Relaxed structures from a DFT study of Rh substituting for Al at the asymmetric 52.2° grain boundary (3 -4 0)/(2 -11 10) (Σ75) in CsCl-type RhAl

They can include metastable forms and reference structures, such as a clean host or a free molecule. Learned potentials proposed many of the starting structures, and made any amorphous part.

A form of the boundary (Al143Rh175), relaxed in r2SCAN:
318
Lattice="8.9356 0 -0.0008 -2.9785 14.8927 -0.0064 -3.7827 4.5991 32.2772" pbc="T T T"
Rh 0 0 0
Rh -0.002 14.889 0.006
Al -1.512 12.824 0.334
Al 1.472 12.829 0.33
Al 4.446 12.829 0.328
Rh -0.028 10.723 0.607
Rh 2.953 10.729 0.593
Rh 5.932 10.72 0.601
Al -1.507 8.631 0.879
Al 1.474 8.631 0.876
Al 4.461 8.632 0.884
Rh 2.989 6.549 1.185
Rh 0.012 6.553 1.19
Rh 5.967 6.551 1.185
Al 1.52 4.464 1.482
Al 4.498 4.459 1.478
Al 7.475 4.459 1.483
Rh 0.028 2.372 1.738
Rh 3.004 2.368 1.747
Rh 5.987 2.369 1.736
Al -1.488 15.178 2.141
Al 1.481 15.181 2.142
Al 4.473 15.179 2.153
Rh -0.026 13.102 2.394
Rh 2.954 13.121 2.38
Rh 5.929 13.104 2.386
Al -1.531 11.022 2.703
Al 1.451 11.032 2.683
Al 4.429 11.04 2.68
Rh -0.034 8.908 2.943
Rh 2.949 8.92 2.914
Rh 5.945 8.917 2.951
Al -1.488 6.819 3.316
Al 1.514 6.827 3.334
Al 4.499 6.82 3.329
Rh 5.996 4.74 3.509
Rh 0.051 4.762 3.516
Rh 3.029 4.753 3.52
Al 1.536 2.634 3.807
Al 4.513 2.636 3.804
Al 7.534 2.634 3.829
Rh 5.963 0.599 4.17
Rh -2.974 15.464 4.201
Rh -0.009 15.478 4.205
Al -1.543 13.42 4.523
Al 1.415 13.453 4.561
Rh -0.061 11.314 4.728
Rh 5.889 11.32 4.705
Rh 2.907 11.38 4.673
Al 4.394 13.447 4.71
Al 4.388 9.242 4.934
Al 1.399 9.198 4.966
Al -1.482 9.18 5.074
Rh 3.015 7.123 5.338
Rh 6.004 7.065 5.345
Rh 0.016 7.075 5.382
Al -1.378 4.992 5.643
Rh 6.055 2.945 5.732
Al 1.643 5.054 5.692
Rh 0.163 2.949 5.78
Rh 3.089 2.964 5.787
Al 4.574 5.038 5.764
Rh -0.209 13.606 6.614
Rh -2.915 13.659 6.612
Rh 4.495 15.706 6.564
Rh 2.641 13.885 6.673
Rh 2.825 9.561 6.788
Al 1.419 11.671 6.829
Rh 5.785 9.338 6.879
Al -1.752 11.438 6.876
Rh 4.319 11.702 7.039
Rh -0.028 9.468 7.064
Al 0.925 15.747 7.086
Rh 1.29 1.072 7.31
Al 1.33 7.287 7.545
Rh 0.225 4.992 7.725
Rh 6.282 5.151 7.7
Al 7.615 2.86 7.781
Rh 3.323 5.596 7.864
Rh 4.741 3.065 7.954
Al 2.161 3.374 7.989
Al 5.28 7.348 8.253
Rh -1.104 7.284 8.353
Rh -0.27 11.737 8.76
Rh 2.853 15.821 8.812
Rh 3.107 8.286 8.864
Al 4.652 10.283 8.965
Al 3.677 13.203 8.974
Rh -1.851 9.723 9.051
Rh 2.272 11.06 9.069
Rh -2.869 12.385 9.139
Al -1.211 14.316 9.1
Rh 1.226 13.837 9.242
Rh -3.598 15.133 9.219
Rh 0.431 2.602 9.497
Rh 3.076 1.665 9.647
Rh 6.747 3.35 9.955
Al 4.361 3.995 10.064
Al -0.525 5.281 10.072
Rh 1.981 4.636 10.216
Rh 5.997 6.015 10.398
Al 3.54 6.579 10.454
Rh 1.047 7.343 10.543
Al -1.372 8.023 10.69
Rh 5.074 8.714 10.867
Al 2.561 9.431 10.912
Rh 0.143 10.148 10.961
Al -2.354 10.856 11.091
Al 1.594 12.235 11.143
Rh 4.11 11.535 11.172
Rh -0.865 12.923 11.27
Al -3.35 13.628 11.267
Rh 3.117 14.316 11.386
Al 4.571 16.389 11.447
Al 0.637 14.985 11.466
Rh -1.895 15.68 11.588
Rh 5.016 2.187 11.862
Al 2.515 2.842 11.872
Rh 0.035 3.588 12.066
Al 6.505 4.28 12.215
Rh 4.025 4.974 12.363
Al 1.524 5.678 12.395
Rh -0.925 6.349 12.545
Al 5.541 7.037 12.635
Rh 3.055 7.732 12.753
Al 0.591 8.44 12.763
Rh -1.88 9.137 12.959
Al 4.572 9.846 13.005
Rh 2.105 10.547 13.128
Al -0.373 11.232 13.132
Rh -2.863 11.949 13.296
Al 3.579 12.667 13.323
Rh 1.105 13.331 13.444
Al -1.392 14.041 13.479
Rh -3.88 14.729 13.608
Al 2.586 15.412 13.668
Rh 0.085 16.091 13.837
Al -2.399 16.784 13.867
Rh 7.034 2.578 14.05
Al 4.551 3.247 14.134
Rh 2.064 3.963 14.272
Al -0.412 4.641 14.358
Rh 6.033 5.349 14.507
Al 3.546 6.047 14.608
Rh 1.072 6.745 14.694
Al -1.4 7.434 14.785
Rh 5.048 8.135 14.894
Al 2.571 8.84 14.976
Rh 0.1 9.539 15.064
Al -2.382 10.243 15.156
Rh 4.074 10.947 15.252
Al 1.59 11.643 15.336
Rh -0.885 12.339 15.414
Al -3.378 13.052 15.506
Rh 3.077 13.737 15.616
Al 0.595 14.428 15.713
Rh -1.89 15.12 15.808
Al -4.375 15.816 15.918
Rh 2.078 16.496 16.034
Al -0.403 17.185 16.133
Rh 0.094 2.982 16.245
Al 6.546 3.661 16.361
Rh 4.062 4.358 16.471
Al 1.577 5.049 16.566
Rh -0.906 5.74 16.663
Al 5.55 6.425 16.773
Rh 3.057 7.138 16.864
Al 0.582 7.834 16.943
Rh -1.903 8.531 17.027
Al 4.554 9.235 17.123
Rh 2.072 9.939 17.215
Al -0.399 10.638 17.302
Rh -2.876 11.342 17.385
Al 3.571 12.043 17.494
Rh 1.1 12.733 17.584
Al -1.375 13.431 17.671
Rh -3.861 14.129 17.772
Al 2.583 14.836 17.921
Rh 0.107 15.515 18.007
Al -2.38 16.231 18.145
Rh -4.862 16.9 18.229
Al 4.571 2.693 18.412
Rh 2.087 3.387 18.442
Al -0.414 4.065 18.611
Rh 6.051 4.749 18.67
Al 3.563 5.437 18.8
Rh 1.067 6.146 18.834
Al -1.407 6.81 18.956
Rh 5.035 7.528 18.983
Al 2.545 8.246 19.147
Rh 0.067 8.931 19.151
Al -2.4 9.632 19.274
Rh 4.052 10.34 19.32
Al 1.581 11.037 19.515
Rh -0.883 11.746 19.526
Al -3.37 12.44 19.644
Rh 3.096 13.128 19.733
Al 0.648 13.799 19.884
Rh -1.853 14.504 19.916
Al -4.333 15.197 20.064
Rh 2.136 15.889 20.213
Al -0.344 16.635 20.407
Rh -2.844 17.29 20.417
Rh 4.067 3.797 20.691
Al -2.4 3.089 20.832
Al 1.535 4.492 20.813
Rh -0.946 5.162 20.893
Al 5.522 5.849 21.012
Rh 3.036 6.554 21.009
Al 0.578 7.243 21.136
Rh -1.939 7.942 21.107
Al 4.526 8.621 21.188
Rh 2.029 9.329 21.318
Al -0.389 10.046 21.367
Rh -2.903 10.763 21.412
Al 3.543 11.454 21.589
Rh 1.124 12.135 21.736
Al -1.368 12.898 21.825
Rh -3.825 13.463 21.881
Rh 0.191 14.841 22.063
Al 2.696 14.196 22.207
Al -2.189 15.483 22.215
Rh -4.576 16.127 22.324
Rh -0.905 17.812 22.632
Rh 1.741 16.876 22.782
Rh 0.946 5.64 23.037
Rh 5.77 4.344 23.06
Rh 5.041 7.093 23.14
Al 3.382 5.161 23.179
Rh -0.101 8.418 23.21
Rh 4.022 9.754 23.228
Al -1.505 6.274 23.305
Al -2.481 9.194 23.314
Rh -0.936 11.191 23.415
Rh -0.681 3.656 23.467
Rh 2.441 7.74 23.519
Rh 3.276 12.193 23.926
Al -3.108 12.129 24.026
Al 0.011 16.103 24.289
Rh -2.569 16.412 24.325
Rh -1.152 13.881 24.415
Al -5.443 16.618 24.498
Rh -4.11 14.327 24.579
Rh 1.947 14.485 24.554
Al 0.841 12.191 24.734
Rh 0.882 18.405 24.969
Al 1.247 3.731 25.193
Rh -2.147 7.775 25.24
Rh 2.2 10.009 25.215
Al 0.752 7.807 25.45
Al 3.924 8.04 25.403
Rh -3.613 10.139 25.4
Rh -0.654 9.917 25.491
Rh -0.469 5.593 25.606
Rh -2.323 3.771 25.715
Rh 5.086 5.818 25.667
Rh 2.381 5.872 25.665
Al -2.402 14.44 26.515
Rh -3.884 16.533 26.546
Rh -0.917 16.513 26.492
Rh 2.009 16.529 26.499
Al 0.529 14.423 26.587
Al 3.549 14.486 26.636
Rh -3.833 12.412 26.933
Rh -0.843 12.354 26.941
Rh 2.155 12.403 26.896
Al 3.653 10.297 27.204
Al -2.217 10.236 27.345
Al 0.772 10.28 27.313
Al -2.222 6.03 27.569
Rh -0.735 8.097 27.606
Rh -3.718 8.157 27.574
Rh 2.233 8.163 27.55
Al 0.756 6.024 27.718
Al 3.715 6.058 27.756
Rh 2.181 3.999 28.074
Rh 5.146 4.013 28.078
Rh -3.791 18.878 28.109
Al -5.363 16.843 28.45
Al -2.342 16.841 28.475
Al 0.636 16.844 28.472
Rh -3.825 14.737 28.77
Rh -0.857 14.725 28.758
Rh 2.121 14.715 28.763
Al -2.328 12.657 28.949
Al 0.657 12.651 28.945
Al 3.659 12.658 28.963
Rh -3.773 10.56 29.328
Rh 2.205 10.569 29.336
Rh -0.778 10.557 29.365
Al -2.257 8.437 29.598
Al 0.721 8.445 29.595
Al 3.702 8.455 29.576
Rh -3.757 6.373 29.893
Rh -0.783 6.357 29.899
Rh 2.198 6.375 29.885
Al -2.301 4.298 30.126
Al 0.691 4.296 30.137
Al 3.66 4.299 30.138
Rh -3.816 17.108 30.543
Rh -0.832 17.109 30.531
Rh 2.144 17.105 30.54
Al -5.303 15.018 30.796
Al -2.327 15.018 30.801
Al 0.652 15.013 30.797
Rh -3.796 12.926 31.094
Rh -0.818 12.928 31.094
Rh 2.16 12.925 31.089
Al -2.29 10.845 31.395
Al 0.698 10.846 31.403
Al 3.679 10.847 31.4
Rh -0.781 8.749 31.686
Rh -3.76 8.758 31.678
Rh 2.2 8.755 31.672
Al 0.699 6.649 31.949
Al 3.684 6.653 31.945
Al -2.274 6.649 31.951
Rh -0.805 19.481 32.267

A form of the boundary (Al143Rh175), relaxed in r2SCAN:
318
Lattice="8.9356 0 -0.0017 -2.9785 14.8927 -0.0063 -3.7779 4.593 32.2782" pbc="T T T"
Rh 0 0 0
Rh -0.002 14.889 0.006
Al -1.512 12.824 0.335
Al 1.472 12.829 0.33
Al 4.446 12.829 0.329
Rh -0.028 10.723 0.608
Rh 2.953 10.729 0.593
Rh 5.932 10.72 0.602
Al -1.507 8.631 0.879
Al 1.474 8.631 0.876
Al 4.461 8.632 0.884
Rh 2.989 6.549 1.185
Rh 0.012 6.553 1.19
Rh 5.967 6.551 1.184
Al 1.52 4.464 1.481
Al 4.498 4.459 1.477
Al 7.474 4.459 1.482
Rh 0.028 2.372 1.738
Rh 3.003 2.368 1.747
Rh 5.987 2.369 1.735
Al -1.488 15.178 2.141
Al 1.481 15.181 2.142
Al 4.472 15.179 2.153
Rh -0.027 13.102 2.394
Rh 2.954 13.12 2.38
Rh 5.928 13.103 2.387
Al -1.531 11.022 2.703
Al 1.451 11.032 2.684
Al 4.429 11.04 2.681
Rh -0.034 8.908 2.943
Rh 2.949 8.92 2.914
Rh 5.945 8.917 2.951
Al -1.488 6.818 3.315
Al 1.514 6.826 3.334
Al 4.499 6.819 3.329
Rh 5.996 4.739 3.508
Rh 0.05 4.762 3.516
Rh 3.028 4.752 3.52
Al 1.535 2.633 3.807
Al 4.513 2.635 3.803
Al 7.534 2.633 3.828
Rh 5.963 0.598 4.17
Rh -2.975 15.463 4.2
Rh -0.01 15.477 4.206
Al -1.544 13.42 4.524
Al 1.415 13.453 4.562
Rh -0.061 11.313 4.729
Rh 5.889 11.32 4.705
Rh 2.906 11.38 4.674
Al 4.394 13.446 4.71
Al 4.389 9.241 4.935
Al 1.399 9.197 4.965
Al -1.482 9.179 5.073
Rh 3.015 7.122 5.338
Rh 6.004 7.064 5.345
Rh 0.016 7.074 5.382
Al -1.378 4.991 5.643
Rh 6.055 2.944 5.731
Al 1.641 5.054 5.692
Rh 0.161 2.947 5.779
Rh 3.088 2.964 5.787
Al 4.573 5.036 5.762
Rh -0.209 13.602 6.615
Rh -2.916 13.657 6.614
Rh 4.495 15.705 6.563
Rh 2.643 13.88 6.675
Rh 2.825 9.557 6.788
Al 1.419 11.667 6.83
Rh 5.786 9.333 6.88
Al -1.754 11.435 6.877
Rh 4.32 11.697 7.039
Rh -0.029 9.465 7.063
Al 0.924 15.744 7.081
Rh 1.286 1.07 7.309
Al 1.329 7.284 7.546
Rh 0.224 4.99 7.725
Rh 6.28 5.147 7.7
Al 7.614 2.857 7.781
Rh 3.321 5.591 7.861
Rh 4.74 3.06 7.954
Al 2.159 3.369 7.99
Al 5.277 7.342 8.252
Rh -1.106 7.281 8.351
Rh -0.27 11.733 8.761
Rh 2.85 15.815 8.807
Rh 3.107 8.281 8.864
Al 4.652 10.279 8.965
Al 3.676 13.196 8.976
Rh -1.851 9.72 9.052
Rh 2.272 11.054 9.07
Rh -2.869 12.381 9.14
Al -1.213 14.314 9.1
Rh 1.225 13.833 9.241
Rh -3.602 15.128 9.223
Rh 0.43 2.597 9.497
Rh 3.077 1.66 9.646
Rh 6.748 3.344 9.956
Al 4.361 3.99 10.063
Al -0.524 5.276 10.073
Rh 1.982 4.631 10.217
Rh 5.997 6.01 10.398
Al 3.539 6.574 10.454
Rh 1.047 7.338 10.543
Al -1.372 8.019 10.689
Rh 5.074 8.71 10.867
Al 2.561 9.427 10.913
Rh 0.142 10.144 10.962
Al -2.354 10.852 11.093
Al 1.594 12.231 11.143
Rh 4.11 11.531 11.173
Rh -0.865 12.919 11.27
Al -3.35 13.624 11.269
Rh 3.118 14.312 11.386
Al 0.637 14.981 11.466
Al 4.571 16.385 11.451
Rh -1.894 15.676 11.589
Rh 5.016 2.184 11.863
Al 2.516 2.837 11.873
Rh 0.036 3.584 12.066
Al 6.505 4.277 12.215
Rh 4.025 4.97 12.363
Al 1.524 5.674 12.395
Rh -0.924 6.345 12.546
Al 5.541 7.033 12.635
Rh 3.055 7.728 12.753
Al 0.591 8.436 12.764
Rh -1.88 9.133 12.959
Al 4.572 9.842 13.006
Rh 2.105 10.543 13.129
Al -0.373 11.228 13.133
Rh -2.863 11.945 13.296
Al 3.579 12.663 13.323
Rh 1.106 13.328 13.444
Al -1.391 14.037 13.479
Rh -3.879 14.725 13.609
Al 2.586 15.409 13.668
Rh 0.085 16.087 13.837
Al -2.399 16.78 13.868
Rh 7.034 2.574 14.05
Al 4.552 3.243 14.134
Rh 2.065 3.959 14.272
Al -0.411 4.637 14.358
Rh 6.033 5.345 14.507
Al 3.547 6.043 14.608
Rh 1.072 6.741 14.695
Al -1.399 7.431 14.785
Rh 5.048 8.132 14.894
Al 2.571 8.836 14.977
Rh 0.1 9.535 15.064
Al -2.381 10.239 15.156
Rh 4.075 10.943 15.253
Al 1.591 11.64 15.336
Rh -0.884 12.336 15.415
Al -3.377 13.049 15.506
Rh 3.078 13.734 15.616
Al 0.595 14.425 15.714
Rh -1.89 15.116 15.808
Al -4.374 15.813 15.918
Rh 2.078 16.492 16.034
Al -0.403 17.182 16.133
Rh 0.095 2.978 16.245
Al 6.547 3.658 16.361
Rh 4.063 4.354 16.471
Al 1.578 5.046 16.566
Rh -0.905 5.737 16.663
Al 5.55 6.422 16.773
Rh 3.057 7.135 16.865
Al 0.582 7.831 16.943
Rh -1.902 8.528 17.027
Al 4.554 9.232 17.123
Rh 2.073 9.936 17.215
Al -0.398 10.635 17.303
Rh -2.875 11.339 17.386
Al 3.572 12.04 17.494
Rh 1.101 12.73 17.585
Al -1.374 13.428 17.671
Rh -3.86 14.126 17.773
Al 2.584 14.834 17.922
Rh 0.108 15.512 18.007
Al -2.379 16.228 18.145
Rh -4.861 16.897 18.229
Al 4.572 2.691 18.412
Rh 2.088 3.384 18.442
Al -0.413 4.062 18.611
Rh 6.052 4.746 18.67
Al 3.564 5.434 18.8
Rh 1.067 6.143 18.835
Al -1.406 6.808 18.956
Rh 5.036 7.526 18.983
Al 2.546 8.243 19.147
Rh 0.068 8.928 19.151
Al -2.399 9.629 19.274
Rh 4.053 10.338 19.321
Al 1.582 11.035 19.516
Rh -0.881 11.743 19.527
Al -3.368 12.438 19.644
Rh 3.097 13.126 19.734
Al 0.649 13.797 19.885
Rh -1.852 14.501 19.916
Al -4.332 15.194 20.064
Rh 2.137 15.887 20.213
Al -0.343 16.633 20.407
Rh -2.843 17.287 20.416
Rh 4.067 3.794 20.691
Al -2.398 3.086 20.829
Al 1.536 4.49 20.814
Rh -0.945 5.159 20.893
Al 5.523 5.847 21.011
Rh 3.038 6.551 21.01
Al 0.579 7.24 21.136
Rh -1.937 7.94 21.107
Al 4.527 8.619 21.187
Rh 2.031 9.327 21.318
Al -0.388 10.044 21.367
Rh -2.901 10.761 21.413
Al 3.545 11.452 21.59
Rh 1.126 12.133 21.737
Al -1.366 12.897 21.826
Rh -3.824 13.461 21.882
Rh 0.191 14.84 22.063
Al 2.697 14.195 22.206
Al -2.188 15.481 22.216
Rh -4.575 16.127 22.324
Rh -0.904 17.81 22.633
Rh 1.743 16.874 22.783
Rh 0.948 5.638 23.039
Rh 5.775 4.343 23.057
Rh 5.042 7.09 23.139
Al 3.386 5.156 23.179
Rh -0.099 8.417 23.21
Rh 4.024 9.75 23.228
Al -1.503 6.275 23.304
Al -2.479 9.192 23.314
Rh -0.934 11.19 23.416
Rh -0.677 3.656 23.473
Rh 2.443 7.737 23.519
Rh 3.279 12.19 23.928
Al -3.104 12.129 24.028
Al 0.014 16.101 24.29
Rh -2.567 16.411 24.326
Rh -1.148 13.88 24.418
Al -5.441 16.614 24.499
Rh -4.107 14.324 24.58
Rh 1.949 14.481 24.554
Al 0.845 12.186 24.734
Rh 0.887 18.401 24.97
Al 1.249 3.727 25.199
Rh -2.147 7.774 25.24
Rh 2.202 10.006 25.217
Al 0.754 7.804 25.449
Al 3.927 8.036 25.402
Rh -3.613 10.138 25.4
Rh -0.652 9.913 25.491
Rh -0.47 5.591 25.605
Rh -2.322 3.766 25.716
Rh 5.089 5.814 25.665
Rh 2.382 5.869 25.665
Al -2.4 14.435 26.517
Rh -3.882 16.527 26.548
Rh -0.915 16.507 26.493
Rh 2.012 16.524 26.5
Al 0.532 14.417 26.588
Al 3.551 14.48 26.637
Rh -0.842 12.349 26.942
Rh -3.831 12.407 26.935
Rh 2.157 12.397 26.897
Al 3.655 10.292 27.206
Al -2.216 10.23 27.345
Al 0.774 10.274 27.314
Al -2.221 6.025 27.569
Rh -0.733 8.091 27.605
Rh -3.716 8.151 27.574
Rh 2.234 8.158 27.551
Al 0.758 6.018 27.717
Al 3.717 6.051 27.756
Rh 2.183 3.993 28.074
Rh 5.148 4.008 28.08
Rh -3.79 18.872 28.109
Al -5.361 16.838 28.452
Al -2.34 16.836 28.476
Al 0.638 16.838 28.472
Rh -3.823 14.732 28.772
Rh -0.855 14.719 28.76
Rh 2.123 14.709 28.764
Al 0.659 12.645 28.946
Al -2.326 12.651 28.951
Al 3.661 12.653 28.964
Rh -3.772 10.554 29.329
Rh 2.207 10.563 29.336
Rh -0.776 10.551 29.365
Al -2.256 8.431 29.599
Al 0.722 8.439 29.596
Al 3.704 8.449 29.577
Rh -3.755 6.367 29.893
Rh -0.781 6.351 29.899
Rh 2.2 6.369 29.885
Al -2.299 4.292 30.127
Al 0.692 4.29 30.137
Al 3.661 4.293 30.139
Rh -3.814 17.102 30.544
Rh -0.83 17.103 30.532
Rh 2.145 17.099 30.542
Al -5.301 15.012 30.797
Al -2.325 15.012 30.802
Al 0.653 15.007 30.798
Rh -3.794 12.92 31.095
Rh -0.816 12.922 31.094
Rh 2.161 12.918 31.09
Al -2.288 10.839 31.395
Al 0.699 10.84 31.403
Al 3.68 10.84 31.401
Rh -0.78 8.742 31.687
Rh 2.201 8.748 31.672
Rh -3.759 8.751 31.678
Al 0.701 6.642 31.95
Al 3.685 6.647 31.945
Al -2.273 6.642 31.951
Rh -0.804 19.474 32.267
